Relaxed surfaces of Nb3Li9Cd2 (P4/mmm)

Miller indices refer to the conventional cell with roughly a = 3.2 Å, c = 25.2 Å. A slab's termination, or an adsorbate's site, needn't be the most stable one. Unless it was free, the lattice is the bulk crystal's, which may come from another functional.

A (001) slab (2 Cd, 9 Li and 3 Nb atoms), relaxed in PBEsol with the first 8 atoms held:
14
Lattice="3.3107 0 0 0 3.3107 0 0 0 35.9955" pbc="T T F"
Li 1.655 1.655 12.279
Li 0 0 14.049
Cd 1.655 1.655 15.622
Li 0 0 17.167
Li 1.655 1.655 18.93
Li 0 0 20.548
Nb 1.655 1.655 22.328
Nb 0 0 23.768
Li 0 0 7.409
Cd 1.655 1.655 9.027
Li 0 0 10.551
Nb 1.655 1.655 25.205
Li 0 0 26.993
Li 1.655 1.655 28.699
